Relaxed structures from a DFT study of Al(EtCp)(CH3)2 adsorbed on Al-terminated RuAl(100)

They can include metastable forms and reference structures, such as a clean host or a free molecule. Learned potentials proposed many of the starting structures, and made any amorphous part.

A slab (Al73C9H15Ru54), relaxed in rev-vdW-DF2 with the first 72 atoms held:
151
Lattice="12.6974 0 0 0 12.6974 0 0 0 27.5" pbc="T T F"
Al 0 0 6
Al 4.233 0 6
Al 8.465 0 6
Al 2.116 2.116 6
Al 6.349 2.116 6
Al 10.581 2.116 6
Al 0 4.233 6
Al 4.233 4.233 6
Al 8.465 4.233 6
Al 2.116 6.349 6
Al 6.349 6.349 6
Al 10.581 6.349 6
Al 0 8.465 6
Al 4.233 8.465 6
Al 8.465 8.465 6
Al 2.116 10.581 6
Al 6.349 10.581 6
Al 10.581 10.581 6
Ru 2.116 0 7.496
Ru 6.349 0 7.496
Ru 10.581 0 7.496
Ru 0 2.116 7.496
Ru 4.233 2.116 7.496
Ru 8.465 2.116 7.496
Ru 2.116 4.233 7.496
Ru 6.349 4.233 7.496
Ru 10.581 4.233 7.496
Ru 0 6.349 7.496
Ru 4.233 6.349 7.496
Ru 8.465 6.349 7.496
Ru 2.116 8.465 7.496
Ru 6.349 8.465 7.496
Ru 10.581 8.465 7.496
Ru 0 10.581 7.496
Ru 4.233 10.581 7.496
Ru 8.465 10.581 7.496
Al 0 0 8.993
Al 4.233 0 8.993
Al 8.465 0 8.993
Al 2.116 2.116 8.993
Al 6.349 2.116 8.993
Al 10.581 2.116 8.993
Al 0 4.233 8.993
Al 4.233 4.233 8.993
Al 8.465 4.233 8.993
Al 2.116 6.349 8.993
Al 6.349 6.349 8.993
Al 10.581 6.349 8.993
Al 0 8.465 8.993
Al 4.233 8.465 8.993
Al 8.465 8.465 8.993
Al 2.116 10.581 8.993
Al 6.349 10.581 8.993
Al 10.581 10.581 8.993
Ru 2.116 0 10.489
Ru 6.349 0 10.489
Ru 10.581 0 10.489
Ru 0 2.116 10.489
Ru 4.233 2.116 10.489
Ru 8.465 2.116 10.489
Ru 2.116 4.233 10.489
Ru 6.349 4.233 10.489
Ru 10.581 4.233 10.489
Ru 0 6.349 10.489
Ru 4.233 6.349 10.489
Ru 8.465 6.349 10.489
Ru 2.116 8.465 10.489
Ru 6.349 8.465 10.489
Ru 10.581 8.465 10.489
Ru 0 10.581 10.489
Ru 4.233 10.581 10.489
Ru 8.465 10.581 10.489
Al 6.361 6.346 11.942
Al 6.348 10.586 11.948
Al 8.465 12.696 11.949
Al 4.228 0.009 11.962
Al 2.123 2.105 11.954
Al 6.342 2.117 11.956
Al 10.577 2.118 11.95
Al 4.243 4.22 11.958
Al 8.459 4.232 11.955
Al 12.681 4.26 11.968
Al 2.083 6.371 11.986
Al 10.611 6.353 11.997
Al 12.695 8.439 11.993
Al 4.225 8.474 11.95
Al 8.48 8.466 11.953
Al 2.116 10.58 11.964
Al 10.584 10.571 11.959
Al 0.002 12.687 11.95
Ru 2.127 4.25 13.432
Ru 2.114 0.019 13.549
Ru 6.348 0.002 13.525
Ru 10.578 -0.001 13.534
Ru 0.002 2.1 13.498
Ru 4.218 2.144 13.543
Ru 8.46 2.106 13.513
Ru 6.317 4.232 13.53
Ru 10.576 4.239 13.524
Ru 4.245 6.331 13.461
Ru 8.46 6.35 13.516
Ru 2.113 8.449 13.539
Ru 6.353 8.472 13.508
Ru 0.001 10.577 13.527
Ru 4.239 10.589 13.524
Ru 8.463 10.586 13.516
Ru 10.596 8.451 13.556
Ru 0.008 6.354 13.783
Al 8.438 4.221 14.739
Al 4.231 8.439 14.74
Al 4.23 0.026 14.773
Al 8.462 -0.001 14.776
Al 6.335 2.124 14.77
Al 10.584 2.134 14.763
Al 2.107 2.192 14.815
Al 0.043 4.15 14.765
Al 6.332 6.35 14.752
Al 8.47 8.469 14.759
Al 2.127 10.576 14.761
Al 6.35 10.581 14.772
Al 10.576 10.568 14.77
Al 12.695 12.691 14.772
Al 10.467 6.331 14.928
Al 0.027 8.537 14.904
Al 4.194 4.254 14.988
Al 2.268 6.307 14.957
Al 12.572 6.357 16.438
C 3.483 4.501 16.921
C 2.48 5.712 16.935
H 12.587 9.237 17.038
H 9.658 5.613 17.054
C 10.526 6.284 17.164
C 2.637 3.345 17.308
C 0.245 8.218 17.296
H 1.042 0.841 17.448
H 12.101 2.787 17.357
H 3.047 2.343 17.476
C 1.14 5.156 17.493
H 2.867 6.546 17.543
H 10.155 7.268 17.489
H 1.318 8.309 17.52
C 1.335 3.677 17.579
H 4.338 4.623 17.615
H 11.053 5.84 18.034
C 0.249 2.774 18.08
H 12.408 8.017 18.243
C 0.653 1.33 18.358
H 0.888 5.513 18.521
H 12.491 0.743 18.711
H 12.528 3.23 18.998
H 1.442 1.273 19.123

A slab (Al73C9H15Ru54), relaxed in rev-vdW-DF2 with the first 72 atoms held:
151
Lattice="12.6974 0 0 0 12.6974 0 0 0 27.5" pbc="T T F"
Al 0 0 6
Al 4.233 0 6
Al 8.465 0 6
Al 2.116 2.116 6
Al 6.349 2.116 6
Al 10.581 2.116 6
Al 0 4.233 6
Al 4.233 4.233 6
Al 8.465 4.233 6
Al 2.116 6.349 6
Al 6.349 6.349 6
Al 10.581 6.349 6
Al 0 8.465 6
Al 4.233 8.465 6
Al 8.465 8.465 6
Al 2.116 10.581 6
Al 6.349 10.581 6
Al 10.581 10.581 6
Ru 2.116 0 7.496
Ru 6.349 0 7.496
Ru 10.581 0 7.496
Ru 0 2.116 7.496
Ru 4.233 2.116 7.496
Ru 8.465 2.116 7.496
Ru 2.116 4.233 7.496
Ru 6.349 4.233 7.496
Ru 10.581 4.233 7.496
Ru 0 6.349 7.496
Ru 4.233 6.349 7.496
Ru 8.465 6.349 7.496
Ru 2.116 8.465 7.496
Ru 6.349 8.465 7.496
Ru 10.581 8.465 7.496
Ru 0 10.581 7.496
Ru 4.233 10.581 7.496
Ru 8.465 10.581 7.496
Al 0 0 8.993
Al 4.233 0 8.993
Al 8.465 0 8.993
Al 2.116 2.116 8.993
Al 6.349 2.116 8.993
Al 10.581 2.116 8.993
Al 0 4.233 8.993
Al 4.233 4.233 8.993
Al 8.465 4.233 8.993
Al 2.116 6.349 8.993
Al 6.349 6.349 8.993
Al 10.581 6.349 8.993
Al 0 8.465 8.993
Al 4.233 8.465 8.993
Al 8.465 8.465 8.993
Al 2.116 10.581 8.993
Al 6.349 10.581 8.993
Al 10.581 10.581 8.993
Ru 2.116 0 10.489
Ru 6.349 0 10.489
Ru 10.581 0 10.489
Ru 0 2.116 10.489
Ru 4.233 2.116 10.489
Ru 8.465 2.116 10.489
Ru 2.116 4.233 10.489
Ru 6.349 4.233 10.489
Ru 10.581 4.233 10.489
Ru 0 6.349 10.489
Ru 4.233 6.349 10.489
Ru 8.465 6.349 10.489
Ru 2.116 8.465 10.489
Ru 6.349 8.465 10.489
Ru 10.581 8.465 10.489
Ru 0 10.581 10.489
Ru 4.233 10.581 10.489
Ru 8.465 10.581 10.489
Al 4.231 0.001 11.947
Al 2.119 2.116 11.947
Al 6.348 2.118 11.947
Al 10.579 2.118 11.938
Al 0.001 4.235 11.941
Al 4.234 4.231 11.948
Al 2.114 6.348 11.943
Al 4.232 8.466 11.942
Al 8.462 4.242 11.953
Al 6.357 6.348 11.951
Al 10.573 6.38 11.984
Al 8.498 8.467 12
Al 12.666 8.474 11.988
Al 10.58 10.546 12.001
Al 2.106 10.583 11.953
Al 6.361 10.582 11.953
Al 0.003 12.684 11.95
Al 8.462 12.686 11.951
Ru 2.123 0 13.51
Ru 6.342 0.006 13.503
Ru 10.581 0.015 13.49
Ru 0.002 2.118 13.512
Ru 4.234 2.116 13.528
Ru 8.463 2.122 13.526
Ru 2.119 4.231 13.512
Ru 6.346 4.228 13.516
Ru 10.579 4.217 13.507
Ru 4.228 6.347 13.516
Ru 8.474 6.363 13.547
Ru 12.689 6.359 13.502
Ru 2.127 8.466 13.506
Ru 6.333 8.465 13.504
Ru 4.23 10.583 13.524
Ru 8.482 10.564 13.559
Ru 12.684 10.568 13.556
Ru 10.579 8.475 13.957
Al 0.012 0.009 14.748
Al 0.005 4.242 14.735
Al 2.106 6.342 14.747
Al 8.452 12.695 14.748
Al 4.234 0 14.77
Al 2.114 2.115 14.763
Al 6.349 2.114 14.771
Al 10.585 2.103 14.762
Al 4.229 4.234 14.77
Al 8.459 4.244 14.772
Al 10.603 6.227 14.841
Al 6.341 6.338 14.752
Al 4.234 8.463 14.769
Al 2.109 10.584 14.771
Al 6.354 10.594 14.754
Al 0.128 8.438 14.876
Al 8.302 8.453 14.923
Al 10.592 10.756 14.93
Al 10.336 8.736 16.497
H 7.338 8.436 16.909
H 10.549 11.804 16.866
H 0.381 4.037 16.956
C 8.391 8.348 17.242
C 10.633 10.751 17.195
H 1.763 6.678 17.523
H 10.655 3.644 17.631
C 0.701 6.866 17.702
H 8.471 7.33 17.655
H 11.617 10.688 17.684
C 0.112 8.116 17.821
H 0.633 9.073 17.821
C 12.681 4.377 17.946
C 12.409 5.848 17.917
H 9.847 10.675 17.965
C 11.386 7.925 18.091
H 8.441 9.071 18.074
C 11.198 6.482 18.154
H 11.773 2.436 18.307
C 11.496 3.5 18.33
H 10.26 5.99 18.409
H 0.836 4.184 18.623
H 10.898 8.553 18.851
H 11.138 3.739 19.343

A slab (Al73C9H15Ru54), relaxed in rev-vdW-DF2 with the first 72 atoms held:
151
Lattice="12.6974 0 0 0 12.6974 0 0 0 27.5" pbc="T T F"
Al 0 0 6
Al 4.233 0 6
Al 8.465 0 6
Al 2.116 2.116 6
Al 6.349 2.116 6
Al 10.581 2.116 6
Al 0 4.233 6
Al 4.233 4.233 6
Al 8.465 4.233 6
Al 2.116 6.349 6
Al 6.349 6.349 6
Al 10.581 6.349 6
Al 0 8.465 6
Al 4.233 8.465 6
Al 8.465 8.465 6
Al 2.116 10.581 6
Al 6.349 10.581 6
Al 10.581 10.581 6
Ru 2.116 0 7.496
Ru 6.349 0 7.496
Ru 10.581 0 7.496
Ru 0 2.116 7.496
Ru 4.233 2.116 7.496
Ru 8.465 2.116 7.496
Ru 2.116 4.233 7.496
Ru 6.349 4.233 7.496
Ru 10.581 4.233 7.496
Ru 0 6.349 7.496
Ru 4.233 6.349 7.496
Ru 8.465 6.349 7.496
Ru 2.116 8.465 7.496
Ru 6.349 8.465 7.496
Ru 10.581 8.465 7.496
Ru 0 10.581 7.496
Ru 4.233 10.581 7.496
Ru 8.465 10.581 7.496
Al 0 0 8.993
Al 4.233 0 8.993
Al 8.465 0 8.993
Al 2.116 2.116 8.993
Al 6.349 2.116 8.993
Al 10.581 2.116 8.993
Al 0 4.233 8.993
Al 4.233 4.233 8.993
Al 8.465 4.233 8.993
Al 2.116 6.349 8.993
Al 6.349 6.349 8.993
Al 10.581 6.349 8.993
Al 0 8.465 8.993
Al 4.233 8.465 8.993
Al 8.465 8.465 8.993
Al 2.116 10.581 8.993
Al 6.349 10.581 8.993
Al 10.581 10.581 8.993
Ru 2.116 0 10.489
Ru 6.349 0 10.489
Ru 10.581 0 10.489
Ru 0 2.116 10.489
Ru 4.233 2.116 10.489
Ru 8.465 2.116 10.489
Ru 2.116 4.233 10.489
Ru 6.349 4.233 10.489
Ru 10.581 4.233 10.489
Ru 0 6.349 10.489
Ru 4.233 6.349 10.489
Ru 8.465 6.349 10.489
Ru 2.116 8.465 10.489
Ru 6.349 8.465 10.489
Ru 10.581 8.465 10.489
Ru 0 10.581 10.489
Ru 4.233 10.581 10.489
Ru 8.465 10.581 10.489
Al 10.581 2.158 11.942
Al 6.35 6.345 11.949
Al 4.226 8.461 11.945
Al 0.034 -0.001 11.96
Al 4.236 0.001 11.969
Al 8.436 0.003 11.96
Al 2.111 2.111 11.961
Al 6.352 2.11 11.963
Al -0.001 4.233 11.964
Al 4.233 4.23 11.951
Al 8.466 4.227 11.96
Al 2.111 6.348 11.954
Al 10.585 6.372 11.984
Al 8.49 8.454 11.97
Al 12.671 8.453 11.986
Al 10.583 10.541 11.971
Al 2.121 10.585 11.952
Al 6.341 10.59 11.95
Ru 10.59 0.041 13.369
Ru 4.235 2.115 13.532
Ru 8.483 2.089 13.545
Ru 2.117 4.229 13.513
Ru 6.349 4.23 13.517
Ru 10.581 4.213 13.527
Ru 4.235 6.342 13.531
Ru 8.465 6.352 13.527
Ru 2.117 8.46 13.519
Ru 6.33 8.459 13.504
Ru 0.002 10.573 13.48
Ru 4.236 10.576 13.52
Ru 8.463 10.583 13.471
Ru 2.095 0.002 13.55
Ru 12.676 2.088 13.552
Ru 0 6.366 13.552
Ru 6.379 12.695 13.566
Ru 10.591 8.511 13.852
Al 2.1 2.113 14.771
Al 6.369 2.114 14.778
Al 0.003 4.223 14.763
Al 4.231 4.227 14.776
Al 8.464 4.215 14.767
Al 2.119 6.336 14.772
Al 6.354 6.34 14.774
Al 10.577 6.275 14.795
Al 4.221 8.465 14.77
Al 8.37 8.488 14.786
Al 2.1 10.586 14.752
Al 6.37 10.577 14.764
Al 10.575 10.82 14.803
Al 4.233 12.69 14.766
Al 10.576 2.06 14.868
Al 0.101 8.495 14.91
Al 12.637 12.645 14.94
Al 8.549 12.654 14.944
Al 10.702 8.993 16.509
C 9.403 12.327 16.841
C 10.633 11.327 16.88
C 11.884 12.275 16.889
H 0.895 8.469 16.959
C 9.998 0.922 17.269
H 0.418 2.126 17.27
C 12.556 8.599 17.332
C 11.371 0.878 17.355
H 0.04 11.879 17.463
H 8.576 11.989 17.489
H 9.4 1.783 17.583
H 8.304 8.634 17.595
C 9.349 8.35 17.82
C 12.246 1.952 17.932
H 9.364 7.25 17.903
H 12.358 7.684 17.916
H 10.593 10.829 17.873
H 11.689 2.905 17.977
H 12.645 9.45 18.031
H 9.569 8.761 18.821
H 0.655 0.66 19.307
C 0.059 1.584 19.334
H 0.695 2.385 19.738
H 11.918 1.425 20.027

A slab (Al73C9H15Ru54), relaxed in rev-vdW-DF2 with the first 72 atoms held:
151
Lattice="12.6974 0 0 0 12.6974 0 0 0 27.5" pbc="T T F"
Al 0 0 6
Al 4.233 0 6
Al 8.465 0 6
Al 2.116 2.116 6
Al 6.349 2.116 6
Al 10.581 2.116 6
Al 0 4.233 6
Al 4.233 4.233 6
Al 8.465 4.233 6
Al 2.116 6.349 6
Al 6.349 6.349 6
Al 10.581 6.349 6
Al 0 8.465 6
Al 4.233 8.465 6
Al 8.465 8.465 6
Al 2.116 10.581 6
Al 6.349 10.581 6
Al 10.581 10.581 6
Ru 2.116 0 7.496
Ru 6.349 0 7.496
Ru 10.581 0 7.496
Ru 0 2.116 7.496
Ru 4.233 2.116 7.496
Ru 8.465 2.116 7.496
Ru 2.116 4.233 7.496
Ru 6.349 4.233 7.496
Ru 10.581 4.233 7.496
Ru 0 6.349 7.496
Ru 4.233 6.349 7.496
Ru 8.465 6.349 7.496
Ru 2.116 8.465 7.496
Ru 6.349 8.465 7.496
Ru 10.581 8.465 7.496
Ru 0 10.581 7.496
Ru 4.233 10.581 7.496
Ru 8.465 10.581 7.496
Al 0 0 8.993
Al 4.233 0 8.993
Al 8.465 0 8.993
Al 2.116 2.116 8.993
Al 6.349 2.116 8.993
Al 10.581 2.116 8.993
Al 0 4.233 8.993
Al 4.233 4.233 8.993
Al 8.465 4.233 8.993
Al 2.116 6.349 8.993
Al 6.349 6.349 8.993
Al 10.581 6.349 8.993
Al 0 8.465 8.993
Al 4.233 8.465 8.993
Al 8.465 8.465 8.993
Al 2.116 10.581 8.993
Al 6.349 10.581 8.993
Al 10.581 10.581 8.993
Ru 2.116 0 10.489
Ru 6.349 0 10.489
Ru 10.581 0 10.489
Ru 0 2.116 10.489
Ru 4.233 2.116 10.489
Ru 8.465 2.116 10.489
Ru 2.116 4.233 10.489
Ru 6.349 4.233 10.489
Ru 10.581 4.233 10.489
Ru 0 6.349 10.489
Ru 4.233 6.349 10.489
Ru 8.465 6.349 10.489
Ru 2.116 8.465 10.489
Ru 6.349 8.465 10.489
Ru 10.581 8.465 10.489
Ru 0 10.581 10.489
Ru 4.233 10.581 10.489
Ru 8.465 10.581 10.489
Al 8.463 0.001 11.947
Al 2.116 2.117 11.942
Al 6.35 2.115 11.948
Al 10.58 2.117 11.947
Al 4.233 4.235 11.943
Al 8.465 4.23 11.947
Al 6.345 6.347 11.942
Al 8.463 8.467 11.938
Al 12.695 4.243 11.953
Al 10.595 6.345 11.95
Al 2.107 6.38 11.99
Al 0.035 8.465 12.002
Al 4.201 8.472 11.982
Al 2.113 10.548 11.999
Al 6.34 10.584 11.952
Al 10.593 10.584 11.951
Al 0 12.685 11.953
Al 4.233 12.69 11.95
Ru 2.116 0.016 13.506
Ru 6.353 0.001 13.516
Ru 10.576 0.007 13.503
Ru 4.234 2.121 13.516
Ru 8.464 2.116 13.528
Ru 12.695 2.118 13.523
Ru 2.114 4.224 13.505
Ru 6.35 4.23 13.514
Ru 10.581 4.226 13.51
Ru 8.463 6.348 13.512
Ru 4.22 6.357 13.503
Ru 6.364 8.467 13.505
Ru 10.565 8.465 13.488
Ru 4.218 10.573 13.542
Ru 8.458 10.583 13.525
Ru 0.013 6.362 13.559
Ru 0.017 10.564 13.559
Ru 2.103 8.462 13.959
Al 4.239 4.243 14.743
Al 6.338 6.343 14.738
Al 10.573 6.337 14.748
Al 10.582 10.595 14.745
Al 4.243 0.008 14.753
Al 8.468 0.001 14.77
Al 2.117 2.118 14.769
Al 6.346 2.118 14.769
Al 10.581 2.115 14.771
Al 8.467 4.236 14.763
Al 12.694 4.238 14.769
Al 4.351 8.445 14.831
Al 8.477 8.462 14.766
Al 6.337 10.585 14.772
Al 12.685 12.691 14.757
Al 2.142 6.217 14.896
Al 12.518 8.454 14.931
Al 2.131 10.739 14.916
Al 1.839 8.702 16.499
H 6.528 6.308 16.946
H 11.456 8.554 16.854
H 2.192 11.667 16.925
C 12.506 8.449 17.187
C 2.276 10.616 17.264
H 3.684 4.479 17.406
C 3.554 5.543 17.624
H 3.306 10.521 17.643
H 1.346 5.707 17.706
C 2.325 6.186 17.735
H 12.54 7.474 17.697
H 6.015 4 17.774
C 4.606 6.468 17.925
H 12.601 9.249 17.941
C 6.072 6.173 17.962
C 2.576 7.579 18.093
H 1.58 10.583 18.121
C 4.017 7.692 18.212
C 6.431 4.769 18.444
H 7.522 4.63 18.467
H 4.551 8.589 18.527
H 6.58 6.936 18.575
H 1.936 8.071 18.839
H 6.037 4.589 19.455
